Relaxed structures from a DFT study of these cases:
- pyrrole adsorbed on amorphous Al2O3 with 7.2 OH per nm²
- the reaction OH* + pyrrole → NC4H4* + H2O on amorphous Al2O3 with 7.2 OH per nm²
- the reaction pyrrole → NC4H4* + H* (by N-H scission) on amorphous Al2O3 with 7.2 OH per nm²

They can include metastable forms and reference structures, such as a clean host or a free molecule. Learned potentials proposed many of the starting structures, and made any amorphous part.

A slab (Al36C4H19NO61), relaxed in r2SCAN+rVV10 with the first 52 atoms held:
121
Lattice="10.3634 0 0 -0.0736 10.699 0 0 0 30" pbc="T T F"
H 0.559 4.656 6
H 9.607 0.713 6.198
H 5.632 10.403 6.731
O 0.467 5.129 6.828
O 9.748 10.666 6.761
H 9.216 6.821 7.071
O 5.081 10.394 7.52
H 5.85 3.325 7.611
H 1.074 0.032 7.696
O 8.667 6.339 7.703
O 9.895 2.857 7.856
O 7.309 9.059 7.923
O 7.394 1.112 8.008
O 5.21 2.731 8.013
O 2.407 3.369 8.13
Al 9.449 4.684 8.081
Al 1.776 5.05 8.104
O 2.843 6.349 8.106
Al 8.641 10.293 8.097
O 1.708 0.529 8.281
Al 1.059 2.227 8.485
Al 5.694 1.061 8.626
O 7.882 4.029 8.639
O 9.609 8.793 8.656
Al 8.473 2.212 8.85
Al 5.698 9.097 8.78
Al 8.071 7.672 8.858
O 3.776 9.044 9.201
Al 3.864 3.176 9.336
O 0.419 4.942 9.326
O 9.387 0.712 9.424
Al 3.141 7.388 9.432
O 4.031 1.361 9.509
O 6.329 7.542 9.528
Al 2.936 10.63 9.5
O 5.972 10.427 9.972
Al 6.879 4.149 10.114
O 0.801 2.328 10.245
O 5.134 4.168 10.174
Al 10.305 8.272 10.16
O 1.593 7.613 10.329
O 9.011 7.104 10.36
O 7.605 2.534 10.503
O 2.728 4.054 10.619
Al 0.226 0.58 10.739
O 4.096 6.629 10.674
Al 0.954 4.024 10.782
O 1.936 10.629 10.955
O 7.274 5.504 11.122
Al 5.875 6.843 11.183
O 9.971 9.604 11.252
Al 4.009 4.947 11.604
Al 5.884 10.122 11.642
Al 8.893 5.928 11.705
O 10.065 4.553 11.956
Al 8.009 1.815 12.09
Al 1.991 7.282 12.08
O 9.729 1.31 12.205
O 6.366 8.449 12.193
O 4.383 10.538 12.5
O 6.882 0.551 12.579
O 2.473 5.655 12.558
O 5.236 5.97 12.617
O 0.28 7.436 12.672
Al 2.548 10.395 12.693
O 4.487 3.601 12.812
Al 10.092 9.138 12.9
O 2.755 8.526 13.073
O 7.613 3.118 13.181
O 2.299 1.438 13.308
O 8.621 5.926 13.514
O 0.889 10.232 13.521
Al 0.376 1.216 13.718
Al 3.503 2.549 13.81
Al 6.013 3.339 13.802
Al 9.691 4.346 13.83
Al 7.066 8.512 13.873
Al 5.335 0.224 14.049
O 8.814 8.611 13.954
Al 2.249 5.401 14.286
Al 5.143 6.144 14.32
O 0.203 2.882 14.356
O 5.063 1.908 14.49
O 0.55 5.521 14.549
Al 9.953 7.05 14.457
H 1.597 3.344 14.811
O 2.557 3.721 14.78
O 6.494 7.148 14.804
O 6.603 9.988 14.788
O 6.041 4.72 14.929
O 3.5 6.539 14.879
Al 2.858 8.343 14.946
O 3.834 10.015 14.91
O 9.44 0.822 14.966
Al 7.652 5.632 15.104
O 0.994 8.047 15.177
O 8.647 4.157 15.37
Al 8.012 10.667 15.686
Al 9.243 2.506 15.761
O 8.857 6.764 15.945
H 3.817 10.247 15.858
H 0.887 8.252 16.115
O 7.625 1.61 16.308
H 8.556 7.61 16.339
H 6.8 1.914 16.705
O 3.021 8.51 16.712
O 8.376 9.409 16.83
O 10.295 2.475 17.165
H 3.119 7.715 17.233
H 1.774 2.215 17.305
N 2.771 2.04 17.481
H 3.493 4.042 17.555
H 8.89 9.628 17.608
H 2.649 10.601 17.647
C 3.314 0.803 17.7
C 3.722 2.996 17.676
H 10.071 3.03 17.913
C 4.646 0.971 18.025
C 4.903 2.369 18.015
H 5.335 0.177 18.272
H 5.82 2.873 18.286

A slab (Al36C4H19NO61), relaxed in r2SCAN+rVV10 with the first 52 atoms held:
121
Lattice="10.3634 0 0 -0.0736 10.699 0 0 0 30" pbc="T T F"
H 0.559 4.656 6
H 9.607 0.713 6.198
H 5.632 10.403 6.731
O 0.467 5.129 6.828
O 9.748 10.666 6.761
H 9.216 6.821 7.071
O 5.081 10.394 7.52
H 5.85 3.325 7.611
H 1.074 0.032 7.696
O 8.667 6.339 7.703
O 9.895 2.857 7.856
O 7.309 9.059 7.923
O 7.394 1.112 8.008
O 5.21 2.731 8.013
O 2.407 3.369 8.13
Al 9.449 4.684 8.081
Al 1.776 5.05 8.104
O 2.843 6.349 8.106
Al 8.641 10.293 8.097
O 1.708 0.529 8.281
Al 1.059 2.227 8.485
Al 5.694 1.061 8.626
O 7.882 4.029 8.639
O 9.609 8.793 8.656
Al 8.473 2.212 8.85
Al 5.698 9.097 8.78
Al 8.071 7.672 8.858
O 3.776 9.044 9.201
Al 3.864 3.176 9.336
O 0.419 4.942 9.326
O 9.387 0.712 9.424
Al 3.141 7.388 9.432
O 4.031 1.361 9.509
O 6.329 7.542 9.528
Al 2.936 10.63 9.5
O 5.972 10.427 9.972
Al 6.879 4.149 10.114
O 0.801 2.328 10.245
O 5.134 4.168 10.174
Al 10.305 8.272 10.16
O 1.593 7.613 10.329
O 9.011 7.104 10.36
O 7.605 2.534 10.503
O 2.728 4.054 10.619
Al 0.226 0.58 10.739
O 4.096 6.629 10.674
Al 0.954 4.024 10.782
O 1.936 10.629 10.955
O 7.274 5.504 11.122
Al 5.875 6.843 11.183
O 9.971 9.604 11.252
Al 4.009 4.947 11.604
Al 5.895 10.125 11.645
Al 8.891 5.936 11.699
O 10.048 4.547 11.948
Al 8.022 1.817 12.085
Al 1.985 7.27 12.083
O 9.748 1.324 12.214
O 6.373 8.446 12.192
O 4.393 10.524 12.509
O 6.908 0.55 12.567
O 2.469 5.649 12.56
O 5.234 5.969 12.619
O 0.261 7.42 12.662
Al 2.554 10.386 12.693
O 4.511 3.569 12.777
Al 10.086 9.121 12.896
O 2.739 8.524 13.073
O 7.647 3.122 13.188
O 2.312 1.417 13.334
O 8.602 5.923 13.511
O 0.88 10.214 13.526
Al 0.407 1.194 13.709
Al 3.492 2.584 13.842
Al 6.016 3.327 13.78
Al 9.653 4.356 13.8
Al 7.056 8.503 13.873
O 8.808 8.617 13.965
Al 5.315 0.218 14.066
O 0.283 2.909 14.317
Al 2.252 5.352 14.298
Al 5.125 6.132 14.323
O 5.075 1.905 14.493
O 0.534 5.506 14.526
Al 9.951 7.035 14.458
H 1.227 3.253 14.641
O 2.592 3.733 14.781
O 6.482 7.141 14.807
O 6.608 9.991 14.781
O 6.047 4.709 14.915
O 3.486 6.548 14.877
Al 2.847 8.323 14.95
O 3.845 9.988 14.925
O 9.439 0.893 14.954
Al 7.637 5.627 15.098
O 0.974 8.04 15.174
O 8.654 4.136 15.36
Al 8.033 10.657 15.655
Al 9.184 2.503 15.833
O 8.849 6.739 15.944
H 3.839 10.191 15.88
H 0.823 8.342 16.078
H 8.563 7.588 16.342
O 7.627 1.569 16.36
H 6.784 1.845 16.745
O 2.997 8.524 16.716
O 8.465 9.404 16.782
H 1.93 2.219 17.183
O 10.319 2.495 17.155
H 2.996 7.734 17.254
N 2.907 2.044 17.421
H 3.648 4.037 17.393
C 3.858 3.003 17.604
H 8.81 9.651 17.641
C 3.422 0.817 17.737
H 2.75 10.619 17.697
H 10.267 3.207 17.794
C 5.011 2.386 18.042
C 4.737 0.992 18.119
H 5.919 2.895 18.334
H 5.403 0.208 18.445

A slab (Al36C4H19NO61), relaxed in r2SCAN+rVV10 with the first 52 atoms held:
121
Lattice="10.3634 0 0 -0.0736 10.699 0 0 0 30" pbc="T T F"
H 0.559 4.656 6
H 9.607 0.713 6.198
H 5.632 10.403 6.731
O 0.467 5.129 6.828
O 9.748 10.666 6.761
H 9.216 6.821 7.071
O 5.081 10.394 7.52
H 5.85 3.325 7.611
H 1.074 0.032 7.696
O 8.667 6.339 7.703
O 9.895 2.857 7.856
O 7.309 9.059 7.923
O 7.394 1.112 8.008
O 5.21 2.731 8.013
O 2.407 3.369 8.13
Al 9.449 4.684 8.081
Al 1.776 5.05 8.104
O 2.843 6.349 8.106
Al 8.641 10.293 8.097
O 1.708 0.529 8.281
Al 1.059 2.227 8.485
Al 5.694 1.061 8.626
O 7.882 4.029 8.639
O 9.609 8.793 8.656
Al 8.473 2.212 8.85
Al 5.698 9.097 8.78
Al 8.071 7.672 8.858
O 3.776 9.044 9.201
Al 3.864 3.176 9.336
O 0.419 4.942 9.326
O 9.387 0.712 9.424
Al 3.141 7.388 9.432
O 4.031 1.361 9.509
O 6.329 7.542 9.528
Al 2.936 10.63 9.5
O 5.972 10.427 9.972
Al 6.879 4.149 10.114
O 0.801 2.328 10.245
O 5.134 4.168 10.174
Al 10.305 8.272 10.16
O 1.593 7.613 10.329
O 9.011 7.104 10.36
O 7.605 2.534 10.503
O 2.728 4.054 10.619
Al 0.226 0.58 10.739
O 4.096 6.629 10.674
Al 0.954 4.024 10.782
O 1.936 10.629 10.955
O 7.274 5.504 11.122
Al 5.875 6.843 11.183
O 9.971 9.604 11.252
Al 4.009 4.947 11.604
Al 5.887 10.114 11.635
Al 8.892 5.928 11.705
O 10.07 4.559 11.959
Al 8.005 1.819 12.094
Al 1.992 7.282 12.08
O 9.724 1.311 12.203
O 6.374 8.446 12.188
O 4.384 10.537 12.478
O 6.869 0.554 12.583
O 2.477 5.657 12.566
O 5.235 5.977 12.62
O 0.284 7.442 12.676
Al 2.552 10.404 12.694
O 4.48 3.612 12.825
Al 10.097 9.145 12.902
O 2.755 8.529 13.072
O 7.6 3.121 13.178
O 2.298 1.449 13.302
O 8.626 5.934 13.514
O 0.894 10.241 13.523
Al 0.372 1.226 13.719
Al 3.497 2.556 13.821
Al 6.008 3.34 13.815
Al 9.704 4.356 13.838
Al 7.069 8.506 13.868
Al 5.36 0.239 14.009
O 8.817 8.618 13.955
Al 2.255 5.404 14.295
Al 5.14 6.148 14.324
O 0.204 2.889 14.356
O 5.056 1.906 14.487
Al 9.952 7.058 14.456
O 0.558 5.537 14.558
O 2.564 3.727 14.809
O 6.495 7.148 14.805
O 6.59 9.974 14.776
O 9.428 0.823 14.946
H 1.607 3.349 14.851
O 6.036 4.725 14.937
O 3.497 6.56 14.889
Al 2.855 8.361 14.937
O 3.819 10.034 14.872
Al 7.652 5.635 15.104
O 0.993 8.066 15.184
O 8.652 4.168 15.364
Al 7.998 10.673 15.663
Al 9.216 2.503 15.764
H 3.795 10.349 15.791
O 8.857 6.773 15.945
H 0.82 8.374 16.081
O 7.569 1.619 16.212
H 8.552 7.616 16.342
O 3.038 8.541 16.721
H 6.81 1.863 16.76
O 8.367 9.437 16.835
H 2.051 1.418 17.249
O 10.172 2.391 17.205
H 2.983 7.73 17.228
C 3.093 1.459 17.538
H 8.893 9.689 17.596
H 3.423 10.056 17.631
H 3.605 3.574 17.745
N 3.833 0.321 17.753
C 3.896 2.539 17.821
H 10.303 3.16 17.759
C 5.089 0.659 18.176
C 5.159 2.037 18.234
H 5.744 10.598 18.411
H 6.001 2.614 18.587

A slab (Al36C4H19NO61), relaxed in r2SCAN+rVV10 with the first 52 atoms held:
121
Lattice="10.3634 0 0 -0.0736 10.699 0 0 0 30" pbc="T T F"
H 0.559 4.656 6
H 9.607 0.713 6.198
H 5.632 10.403 6.731
O 0.467 5.129 6.828
O 9.748 10.666 6.761
H 9.216 6.821 7.071
O 5.081 10.394 7.52
H 5.85 3.325 7.611
H 1.074 0.032 7.696
O 8.667 6.339 7.703
O 9.895 2.857 7.856
O 7.309 9.059 7.923
O 7.394 1.112 8.008
O 5.21 2.731 8.013
O 2.407 3.369 8.13
Al 9.449 4.684 8.081
Al 1.776 5.05 8.104
O 2.843 6.349 8.106
Al 8.641 10.293 8.097
O 1.708 0.529 8.281
Al 1.059 2.227 8.485
Al 5.694 1.061 8.626
O 7.882 4.029 8.639
O 9.609 8.793 8.656
Al 8.473 2.212 8.85
Al 5.698 9.097 8.78
Al 8.071 7.672 8.858
O 3.776 9.044 9.201
Al 3.864 3.176 9.336
O 0.419 4.942 9.326
O 9.387 0.712 9.424
Al 3.141 7.388 9.432
O 4.031 1.361 9.509
O 6.329 7.542 9.528
Al 2.936 10.63 9.5
O 5.972 10.427 9.972
Al 6.879 4.149 10.114
O 0.801 2.328 10.245
O 5.134 4.168 10.174
Al 10.305 8.272 10.16
O 1.593 7.613 10.329
O 9.011 7.104 10.36
O 7.605 2.534 10.503
O 2.728 4.054 10.619
Al 0.226 0.58 10.739
O 4.096 6.629 10.674
Al 0.954 4.024 10.782
O 1.936 10.629 10.955
O 7.274 5.504 11.122
Al 5.875 6.843 11.183
O 9.971 9.604 11.252
Al 4.009 4.947 11.604
Al 5.895 10.114 11.636
Al 8.89 5.933 11.699
O 10.055 4.552 11.953
Al 8.015 1.819 12.089
Al 1.989 7.272 12.085
O 9.741 1.325 12.211
O 6.38 8.443 12.186
O 4.392 10.524 12.481
O 6.888 0.552 12.575
O 2.476 5.654 12.569
O 5.234 5.975 12.622
O 0.268 7.429 12.668
Al 2.557 10.4 12.694
O 4.506 3.576 12.779
Al 10.093 9.13 12.898
O 2.737 8.532 13.07
O 7.63 3.123 13.183
O 2.311 1.431 13.328
O 8.611 5.932 13.511
O 0.88 10.227 13.533
Al 0.399 1.209 13.711
Al 6.008 3.333 13.784
Al 9.677 4.368 13.811
Al 3.489 2.593 13.852
Al 7.06 8.497 13.868
Al 5.347 0.238 14.016
O 8.812 8.625 13.965
O 0.3 2.921 14.318
Al 2.265 5.36 14.311
Al 5.124 6.138 14.327
O 5.073 1.905 14.485
O 0.547 5.524 14.538
Al 9.956 7.046 14.46
H 1.233 3.254 14.657
O 2.619 3.75 14.807
O 6.486 7.141 14.807
O 6.596 9.977 14.771
O 9.409 0.913 14.929
O 6.044 4.714 14.92
O 3.489 6.576 14.885
Al 2.848 8.348 14.941
O 3.832 10.014 14.881
Al 7.639 5.629 15.094
O 0.978 8.059 15.184
O 8.657 4.142 15.347
Al 8.021 10.657 15.633
H 3.812 10.315 15.803
Al 9.128 2.501 15.855
O 8.851 6.745 15.942
H 0.779 8.43 16.052
O 7.567 1.562 16.302
H 8.562 7.589 16.346
O 3.012 8.554 16.727
H 6.782 1.765 16.833
O 8.47 9.425 16.778
H 2.112 1.404 17.14
O 10.159 2.429 17.231
H 2.913 7.749 17.238
C 3.134 1.446 17.488
H 0.123 3.226 17.644
H 3.666 3.56 17.623
H 8.862 9.701 17.609
H 3.429 10.045 17.656
N 3.843 0.307 17.786
C 3.935 2.528 17.771
C 5.08 0.647 18.259
C 5.167 2.026 18.268
H 5.997 2.604 18.647
H 5.711 10.587 18.562

A slab (Al36C4H19NO61), relaxed in r2SCAN+rVV10 with the first 52 atoms held:
121
Lattice="10.3634 0 0 -0.0736 10.699 0 0 0 30" pbc="T T F"
H 0.559 4.656 6
H 9.607 0.713 6.198
H 5.632 10.403 6.731
O 0.467 5.129 6.828
O 9.748 10.666 6.761
H 9.216 6.821 7.071
O 5.081 10.394 7.52
H 5.85 3.325 7.611
H 1.074 0.032 7.696
O 8.667 6.339 7.703
O 9.895 2.857 7.856
O 7.309 9.059 7.923
O 7.394 1.112 8.008
O 5.21 2.731 8.013
O 2.407 3.369 8.13
Al 9.449 4.684 8.081
Al 1.776 5.05 8.104
O 2.843 6.349 8.106
Al 8.641 10.293 8.097
O 1.708 0.529 8.281
Al 1.059 2.227 8.485
Al 5.694 1.061 8.626
O 7.882 4.029 8.639
O 9.609 8.793 8.656
Al 8.473 2.212 8.85
Al 5.698 9.097 8.78
Al 8.071 7.672 8.858
O 3.776 9.044 9.201
Al 3.864 3.176 9.336
O 0.419 4.942 9.326
O 9.387 0.712 9.424
Al 3.141 7.388 9.432
O 4.031 1.361 9.509
O 6.329 7.542 9.528
Al 2.936 10.63 9.5
O 5.972 10.427 9.972
Al 6.879 4.149 10.114
O 0.801 2.328 10.245
O 5.134 4.168 10.174
Al 10.305 8.272 10.16
O 1.593 7.613 10.329
O 9.011 7.104 10.36
O 7.605 2.534 10.503
O 2.728 4.054 10.619
Al 0.226 0.58 10.739
O 4.096 6.629 10.674
Al 0.954 4.024 10.782
O 1.936 10.629 10.955
O 7.274 5.504 11.122
Al 5.875 6.843 11.183
O 9.971 9.604 11.252
Al 4.009 4.947 11.604
Al 5.892 10.124 11.644
Al 8.894 5.937 11.698
O 10.048 4.547 11.946
Al 8.019 1.817 12.085
Al 1.986 7.264 12.084
O 9.745 1.325 12.209
O 6.37 8.445 12.189
O 4.39 10.525 12.506
O 6.9 0.553 12.571
O 2.474 5.644 12.57
O 5.231 5.971 12.623
O 0.257 7.407 12.652
Al 2.554 10.389 12.693
O 4.517 3.566 12.763
Al 10.094 9.113 12.896
O 2.726 8.528 13.072
O 7.648 3.129 13.182
O 2.311 1.423 13.336
O 8.601 5.917 13.512
O 0.875 10.22 13.532
Al 0.394 1.198 13.709
Al 3.5 2.585 13.826
Al 6.017 3.328 13.777
Al 9.647 4.348 13.798
Al 7.058 8.496 13.868
O 8.809 8.605 13.954
Al 5.328 0.218 14.06
O 0.3 2.918 14.29
Al 2.26 5.354 14.311
Al 5.117 6.14 14.327
O 5.078 1.906 14.482
O 0.538 5.498 14.53
Al 9.945 7.024 14.454
H 1.195 3.242 14.652
O 2.664 3.751 14.824
O 6.482 7.138 14.807
O 6.614 9.979 14.778
O 9.409 0.921 14.934
O 6.035 4.709 14.918
O 3.48 6.569 14.886
O 3.867 9.98 14.919
Al 2.831 8.34 14.955
Al 7.63 5.623 15.096
O 0.954 8.039 15.161
O 8.645 4.128 15.354
Al 8.036 10.648 15.646
Al 9.121 2.494 15.875
O 8.845 6.728 15.943
H 3.849 10.175 15.876
H 0.753 8.455 16.008
O 7.583 1.541 16.347
H 8.572 7.578 16.346
H 3.188 3.226 16.657
O 2.942 8.617 16.71
O 8.531 9.404 16.758
H 6.808 1.745 16.897
H 2.361 0.916 17.095
O 10.223 2.446 17.195
N 3.672 2.586 17.28
H 2.755 7.893 17.307
C 3.315 1.277 17.447
H 8.931 9.666 17.589
H 0.074 3.233 17.692
H 5.343 3.788 17.82
C 4.884 2.814 17.858
C 4.315 0.65 18.16
C 5.31 1.63 18.431
H 4.232 10.318 18.47
H 6.2 1.499 19.028

A slab (Al36C4H19NO61), relaxed in r2SCAN+rVV10 with the first 52 atoms held:
121
Lattice="10.3634 0 0 -0.0736 10.699 0 0 0 30" pbc="T T F"
H 0.559 4.656 6
H 9.607 0.713 6.198
H 5.632 10.403 6.731
O 0.467 5.129 6.828
O 9.748 10.666 6.761
H 9.216 6.821 7.071
O 5.081 10.394 7.52
H 5.85 3.325 7.611
H 1.074 0.032 7.696
O 8.667 6.339 7.703
O 9.895 2.857 7.856
O 7.309 9.059 7.923
O 7.394 1.112 8.008
O 5.21 2.731 8.013
O 2.407 3.369 8.13
Al 9.449 4.684 8.081
Al 1.776 5.05 8.104
O 2.843 6.349 8.106
Al 8.641 10.293 8.097
O 1.708 0.529 8.281
Al 1.059 2.227 8.485
Al 5.694 1.061 8.626
O 7.882 4.029 8.639
O 9.609 8.793 8.656
Al 8.473 2.212 8.85
Al 5.698 9.097 8.78
Al 8.071 7.672 8.858
O 3.776 9.044 9.201
Al 3.864 3.176 9.336
O 0.419 4.942 9.326
O 9.387 0.712 9.424
Al 3.141 7.388 9.432
O 4.031 1.361 9.509
O 6.329 7.542 9.528
Al 2.936 10.63 9.5
O 5.972 10.427 9.972
Al 6.879 4.149 10.114
O 0.801 2.328 10.245
O 5.134 4.168 10.174
Al 10.305 8.272 10.16
O 1.593 7.613 10.329
O 9.011 7.104 10.36
O 7.605 2.534 10.503
O 2.728 4.054 10.619
Al 0.226 0.58 10.739
O 4.096 6.629 10.674
Al 0.954 4.024 10.782
O 1.936 10.629 10.955
O 7.274 5.504 11.122
Al 5.875 6.843 11.183
O 9.971 9.604 11.252
Al 4.009 4.947 11.604
Al 5.895 10.12 11.641
Al 8.889 5.943 11.714
O 10.047 4.549 11.95
Al 8.031 1.814 12.081
Al 1.985 7.261 12.08
O 9.754 1.32 12.218
O 6.38 8.448 12.194
O 4.392 10.529 12.498
O 6.889 0.564 12.572
O 2.47 5.639 12.56
O 5.224 5.975 12.616
O 0.257 7.411 12.652
Al 2.558 10.393 12.69
O 4.52 3.551 12.753
Al 10.1 9.115 12.897
O 2.731 8.526 13.064
O 7.676 3.121 13.183
O 2.32 1.426 13.347
O 8.598 5.928 13.532
O 0.885 10.219 13.533
Al 0.41 1.201 13.72
Al 6.034 3.329 13.747
Al 3.508 2.594 13.846
Al 9.63 4.357 13.806
Al 7.067 8.492 13.877
Al 5.351 0.23 14.037
O 8.819 8.625 13.969
O 0.299 2.922 14.32
Al 2.261 5.345 14.298
Al 5.133 6.134 14.321
O 5.093 1.911 14.499
O 0.545 5.503 14.53
Al 9.945 7.022 14.457
H 1.203 3.25 14.672
O 2.673 3.755 14.838
O 6.48 7.148 14.82
O 6.625 9.99 14.778
O 6.055 4.701 14.859
O 3.482 6.56 14.87
Al 2.841 8.327 14.937
O 3.89 9.982 14.902
O 9.44 0.913 14.959
Al 7.614 5.619 15.2
O 0.968 8.045 15.175
O 8.658 4.135 15.368
Al 8.047 10.655 15.643
Al 9.164 2.51 15.878
H 0.702 8.575 15.936
H 3.872 10.09 15.869
O 8.872 6.752 15.954
O 7.61 1.559 16.346
H 8.597 7.6 16.358
H 6.817 1.947 16.722
O 3.061 8.608 16.686
O 8.522 9.422 16.777
H 3.718 4.549 17.025
O 10.177 2.489 17.267
H 4.876 6.77 17.259
H 2.679 8.01 17.327
N 4.617 4.661 17.471
C 5.326 5.824 17.524
H 0.137 3.314 17.625
H 8.839 9.692 17.64
H 4.998 2.615 17.914
C 5.404 3.613 17.865
C 6.602 5.518 17.962
C 6.644 4.114 18.193
H 7.379 6.231 18.189
H 7.48 3.549 18.573

A slab (Al36H14O61), relaxed in r2SCAN+rVV10 with the first 52 atoms held:
111
Lattice="10.3634 0 0 -0.0736 10.699 0 0 0 30" pbc="T T F"
H 0.559 4.656 6
H 9.607 0.713 6.198
H 5.632 10.403 6.731
O 0.467 5.129 6.828
O 9.748 10.666 6.761
H 9.216 6.821 7.071
O 5.081 10.394 7.52
H 5.85 3.325 7.611
H 1.074 0.032 7.696
O 8.667 6.339 7.703
O 9.895 2.857 7.856
O 7.309 9.059 7.923
O 7.394 1.112 8.008
O 5.21 2.731 8.013
O 2.407 3.369 8.13
Al 9.449 4.684 8.081
Al 1.776 5.05 8.104
O 2.843 6.349 8.106
Al 8.641 10.293 8.097
O 1.708 0.529 8.281
Al 1.059 2.227 8.485
Al 5.694 1.061 8.626
O 7.882 4.029 8.639
O 9.609 8.793 8.656
Al 8.473 2.212 8.85
Al 5.698 9.097 8.78
Al 8.071 7.672 8.858
O 3.776 9.044 9.201
Al 3.864 3.176 9.336
O 0.419 4.942 9.326
O 9.387 0.712 9.424
Al 3.141 7.388 9.432
O 4.031 1.361 9.509
O 6.329 7.542 9.528
Al 2.936 10.63 9.5
O 5.972 10.427 9.972
Al 6.879 4.149 10.114
O 0.801 2.328 10.245
O 5.134 4.168 10.174
Al 10.305 8.272 10.16
O 1.593 7.613 10.329
O 9.011 7.104 10.36
O 7.605 2.534 10.503
O 2.728 4.054 10.619
Al 0.226 0.58 10.739
O 4.096 6.629 10.674
Al 0.954 4.024 10.782
O 1.936 10.629 10.955
O 7.274 5.504 11.122
Al 5.875 6.843 11.183
O 9.971 9.604 11.252
Al 4.009 4.947 11.604
Al 5.886 10.122 11.642
Al 8.892 5.934 11.701
O 10.054 4.546 11.953
Al 8.014 1.818 12.089
Al 1.986 7.267 12.083
O 9.744 1.33 12.209
O 6.372 8.449 12.192
O 4.387 10.534 12.5
O 6.89 0.552 12.576
O 2.475 5.649 12.569
O 5.234 5.972 12.621
O 0.263 7.419 12.66
Al 2.552 10.396 12.689
O 4.511 3.569 12.77
Al 10.094 9.122 12.897
O 2.73 8.533 13.064
O 7.629 3.125 13.178
O 2.306 1.427 13.322
O 8.61 5.926 13.511
O 0.876 10.226 13.533
Al 0.396 1.206 13.709
Al 3.491 2.587 13.831
Al 6.01 3.334 13.782
Al 9.672 4.359 13.809
Al 7.06 8.505 13.872
Al 5.343 0.233 14.045
O 8.812 8.617 13.962
O 0.302 2.915 14.342
Al 2.265 5.353 14.312
Al 5.125 6.142 14.326
O 5.07 1.912 14.496
O 0.546 5.512 14.533
Al 9.953 7.036 14.46
H 1.248 3.25 14.658
O 2.62 3.737 14.799
O 6.487 7.144 14.806
O 6.618 9.99 14.788
O 9.394 0.922 14.917
O 6.042 4.715 14.918
O 3.487 6.568 14.88
Al 2.841 8.335 14.935
O 3.882 9.99 14.904
Al 7.638 5.625 15.094
O 0.974 8.044 15.173
O 8.652 4.133 15.341
Al 8.046 10.649 15.652
Al 9.17 2.509 15.863
O 8.851 6.735 15.942
H 3.884 10.062 15.876
H 0.799 8.419 16.045
O 7.612 1.553 16.368
H 8.569 7.579 16.35
O 3.007 8.631 16.687
O 8.507 9.412 16.781
H 7.011 1.763 17.082
O 10.121 2.463 17.289
H 2.98 7.901 17.303
H 0.321 3.194 17.534
H 8.954 9.668 17.589

A slab (Al36C4H17NO60), relaxed in r2SCAN+rVV10 with the first 52 atoms held:
118
Lattice="10.3634 0 0 -0.0736 10.699 0 0 0 30" pbc="T T F"
H 0.559 4.656 6
H 9.607 0.713 6.198
H 5.632 10.403 6.731
O 0.467 5.129 6.828
O 9.748 10.666 6.761
H 9.216 6.821 7.071
O 5.081 10.394 7.52
H 5.85 3.325 7.611
H 1.074 0.032 7.696
O 8.667 6.339 7.703
O 9.895 2.857 7.856
O 7.309 9.059 7.923
O 7.394 1.112 8.008
O 5.21 2.731 8.013
O 2.407 3.369 8.13
Al 9.449 4.684 8.081
Al 1.776 5.05 8.104
O 2.843 6.349 8.106
Al 8.641 10.293 8.097
O 1.708 0.529 8.281
Al 1.059 2.227 8.485
Al 5.694 1.061 8.626
O 7.882 4.029 8.639
O 9.609 8.793 8.656
Al 8.473 2.212 8.85
Al 5.698 9.097 8.78
Al 8.071 7.672 8.858
O 3.776 9.044 9.201
Al 3.864 3.176 9.336
O 0.419 4.942 9.326
O 9.387 0.712 9.424
Al 3.141 7.388 9.432
O 4.031 1.361 9.509
O 6.329 7.542 9.528
Al 2.936 10.63 9.5
O 5.972 10.427 9.972
Al 6.879 4.149 10.114
O 0.801 2.328 10.245
O 5.134 4.168 10.174
Al 10.305 8.272 10.16
O 1.593 7.613 10.329
O 9.011 7.104 10.36
O 7.605 2.534 10.503
O 2.728 4.054 10.619
Al 0.226 0.58 10.739
O 4.096 6.629 10.674
Al 0.954 4.024 10.782
O 1.936 10.629 10.955
O 7.274 5.504 11.122
Al 5.875 6.843 11.183
O 9.971 9.604 11.252
Al 4.009 4.947 11.604
Al 5.884 10.101 11.638
Al 8.884 5.915 11.701
O 10.063 4.548 11.939
Al 8.034 1.832 12.091
Al 2.01 7.186 12.073
O 9.744 1.294 12.209
O 6.397 8.461 12.204
O 6.88 0.561 12.575
O 5.282 5.96 12.597
Al 2.564 10.44 12.645
O 4.42 10.547 12.579
O 2.555 5.65 12.72
O 0.329 7.467 12.695
O 4.547 3.573 12.761
O 2.78 8.574 12.878
Al 10.135 9.158 12.893
O 7.614 3.111 13.18
O 2.323 1.446 13.273
O 8.641 5.947 13.495
O 0.943 10.22 13.561
Al 0.393 1.217 13.735
Al 3.527 2.571 13.762
Al 6.03 3.383 13.804
Al 9.753 4.356 13.826
Al 7.133 8.534 13.882
Al 5.548 0.344 13.964
O 8.882 8.639 13.972
Al 5.226 6.199 14.284
O 0.235 2.878 14.361
Al 10.005 7.061 14.436
O 5.08 1.932 14.502
O 0.557 5.535 14.491
Al 2.88 8.341 14.622
Al 2.293 5.468 14.727
H 1.688 3.331 14.834
O 2.638 3.688 14.795
O 3.662 6.757 14.826
O 6.578 7.172 14.8
O 6.648 10.007 14.801
O 9.414 0.828 14.915
O 6.073 4.76 14.92
Al 7.709 5.648 15.1
O 3.792 9.801 15.08
O 8.683 4.164 15.347
O 1.225 7.97 15.283
Al 8.061 10.669 15.733
Al 9.274 2.51 15.778
O 8.924 6.786 15.922
H 3.777 10.064 16.005
H 1.342 7.414 16.092
O 7.621 1.615 16.3
H 8.631 7.622 16.344
N 2.145 5.708 16.67
O 8.39 9.405 16.866
H 0.109 5.134 16.967
H 7.158 1.858 17.102
H 4.164 6.199 17.212
O 10.124 2.35 17.261
C 1.065 5.306 17.433
H 0.361 3.023 17.59
C 3.189 5.893 17.558
H 9.029 9.566 17.563
C 1.417 5.243 18.765
C 2.78 5.616 18.844
H 0.763 4.982 19.584
H 3.387 5.684 19.734
